Relaxed structures: Li2MgZnAs2

In Li2MgZnAs2, every Li atom was replaced by Na, Ag or Au. Each began in the structure of Li2MgZnAs2, and the atoms and the lattice relaxed within its symmetry.

Li2MgZnAs2 (P-4m2), relaxed in rev-vdW-DF2 (VASP):
{"group": "P-4m2", "cell": {"a": 4.293, "c": 6.07}, "sites": [["As", "2g", 0, 0.5, 0.2577], ["Li", "1a", 0, 0, 0], ["Li", "1c", 0.5, 0.5, 0.5], ["Mg", "1b", 0.5, 0.5, 0], ["Zn", "1d", 0, 0, 0.5]]}

Li2MgZnAs2 (P-4m2), relaxed in GAM (VASP):
{"group": "P-4m2", "cell": {"a": 4.386, "c": 6.202}, "sites": [["As", "2g", 0, 0.5, 0.2546], ["Li", "1a", 0, 0, 0], ["Li", "1c", 0.5, 0.5, 0.5], ["Mg", "1b", 0.5, 0.5, 0], ["Zn", "1d", 0, 0, 0.5]]}

Li2MgZnAs2 (P-4m2), relaxed in HSE12s (our DFT code):
{"group": "P-4m2", "cell": {"a": 4.282, "c": 6.058}, "sites": [["As", "2g", 0, 0.5, 0.2577], ["Li", "1a", 0, 0, 0], ["Li", "1c", 0.5, 0.5, 0.5], ["Mg", "1b", 0.5, 0.5, 0], ["Zn", "1d", 0, 0, 0.5]]}

Na2MgZnAs2 (P-4m2), relaxed in PBEsol (our DFT code):
{"group": "P-4m2", "cell": {"a": 4.503, "c": 6.367}, "sites": [["As", "2g", 0, 0.5, 0.2575], ["Mg", "1b", 0.5, 0.5, 0], ["Na", "1a", 0, 0, 0], ["Na", "1c", 0.5, 0.5, 0.5], ["Zn", "1d", 0, 0, 0.5]]}

Na2MgZnAs2 (P-4m2), relaxed in GAM (VASP):
{"group": "P-4m2", "cell": {"a": 4.658, "c": 6.584}, "sites": [["As", "2g", 0, 0.5, 0.2515], ["Mg", "1b", 0.5, 0.5, 0], ["Na", "1a", 0, 0, 0], ["Na", "1c", 0.5, 0.5, 0.5], ["Zn", "1d", 0, 0, 0.5]]}

Na2MgZnAs2 (P-4m2), relaxed in r2SCAN (VASP):
{"group": "P-4m2", "cell": {"a": 4.509, "c": 6.379}, "sites": [["As", "2g", 0, 0.5, 0.2556], ["Mg", "1b", 0.5, 0.5, 0], ["Na", "1a", 0, 0, 0], ["Na", "1c", 0.5, 0.5, 0.5], ["Zn", "1d", 0, 0, 0.5]]}

Na2MgZnAs2 (P-4m2), relaxed in HSE12s (our DFT code):
{"group": "P-4m2", "cell": {"a": 4.527, "c": 6.4}, "sites": [["As", "2g", 0, 0.5, 0.2555], ["Mg", "1b", 0.5, 0.5, 0], ["Na", "1a", 0, 0, 0], ["Na", "1c", 0.5, 0.5, 0.5], ["Zn", "1d", 0, 0, 0.5]]}

Ag2MgZnAs2 (P-4m2), unstable to distortion according to a learned potential, relaxed in GAM (VASP):
{"group": "P-4m2", "cell": {"a": 4.558, "c": 6.431}, "sites": [["Ag", "1a", 0, 0, 0], ["Ag", "1c", 0.5, 0.5, 0.5], ["As", "2g", 0, 0.5, 0.2544], ["Mg", "1b", 0.5, 0.5, 0], ["Zn", "1d", 0, 0, 0.5]]}

Ag2MgZnAs2 (P-4m2), unstable to distortion according to a learned potential, relaxed in r2SCAN (VASP):
{"group": "P-4m2", "cell": {"a": 4.404, "c": 6.209}, "sites": [["Ag", "1a", 0, 0, 0], ["Ag", "1c", 0.5, 0.5, 0.5], ["As", "2g", 0, 0.5, 0.2558], ["Mg", "1b", 0.5, 0.5, 0], ["Zn", "1d", 0, 0, 0.5]]}

Ag2MgZnAs2 (P-4m2), unstable to distortion according to a learned potential, relaxed in HSE06 (our DFT code):
{"group": "P-4m2", "cell": {"a": 4.419, "c": 6.243}, "sites": [["Ag", "1a", 0, 0, 0], ["Ag", "1c", 0.5, 0.5, 0.5], ["As", "2g", 0, 0.5, 0.2558], ["Mg", "1b", 0.5, 0.5, 0], ["Zn", "1d", 0, 0, 0.5]]}

Ag2MgZnAs2 (P-4m2), unstable to distortion according to a learned potential, relaxed in HSE12s (our DFT code):
{"group": "P-4m2", "cell": {"a": 4.424, "c": 6.252}, "sites": [["Ag", "1a", 0, 0, 0], ["Ag", "1c", 0.5, 0.5, 0.5], ["As", "2g", 0, 0.5, 0.2555], ["Mg", "1b", 0.5, 0.5, 0], ["Zn", "1d", 0, 0, 0.5]]}

Au2MgZnAs2 (P-4m2), unstable to distortion according to a learned potential, relaxed in rev-vdW-DF2 (VASP):
{"group": "P-4m2", "cell": {"a": 4.306, "c": 6.534}, "sites": [["As", "2g", 0, 0.5, 0.2573], ["Au", "1a", 0, 0, 0], ["Au", "1c", 0.5, 0.5, 0.5], ["Mg", "1b", 0.5, 0.5, 0], ["Zn", "1d", 0, 0, 0.5]]}

Au2MgZnAs2 (P-4m2), unstable to distortion according to a learned potential, relaxed in GAM (VASP) (doubtful: it relaxed to a cell whose proportions differ from the given one's by over 8%):
{"group": "P-4m2", "cell": {"a": 4.637, "c": 6.103}, "sites": [["As", "2g", 0, 0.5, 0.2559], ["Au", "1a", 0, 0, 0], ["Au", "1c", 0.5, 0.5, 0.5], ["Mg", "1b", 0.5, 0.5, 0], ["Zn", "1d", 0, 0, 0.5]]}

Au2MgZnAs2 (P-4m2), unstable to distortion according to a learned potential, relaxed in r2SCAN (VASP) (doubtful: it relaxed to a cell whose proportions differ from the given one's by over 8%):
{"group": "P-4m2", "cell": {"a": 4.491, "c": 5.899}, "sites": [["As", "2g", 0, 0.5, 0.2578], ["Au", "1a", 0, 0, 0], ["Au", "1c", 0.5, 0.5, 0.5], ["Mg", "1b", 0.5, 0.5, 0], ["Zn", "1d", 0, 0, 0.5]]}

Au2MgZnAs2 (P-4m2), unstable to distortion according to a learned potential, relaxed in HSE06 (our DFT code):
{"group": "P-4m2", "cell": {"a": 4.404, "c": 6.185}, "sites": [["As", "2g", 0, 0.5, 0.2566], ["Au", "1a", 0, 0, 0], ["Au", "1c", 0.5, 0.5, 0.5], ["Mg", "1b", 0.5, 0.5, 0], ["Zn", "1d", 0, 0, 0.5]]}

Au2MgZnAs2 (P-4m2), unstable to distortion according to a learned potential, relaxed in HSE12s (our DFT code):
{"group": "P-4m2", "cell": {"a": 4.403, "c": 6.2}, "sites": [["As", "2g", 0, 0.5, 0.2562], ["Au", "1a", 0, 0, 0], ["Au", "1c", 0.5, 0.5, 0.5], ["Mg", "1b", 0.5, 0.5, 0], ["Zn", "1d", 0, 0, 0.5]]}
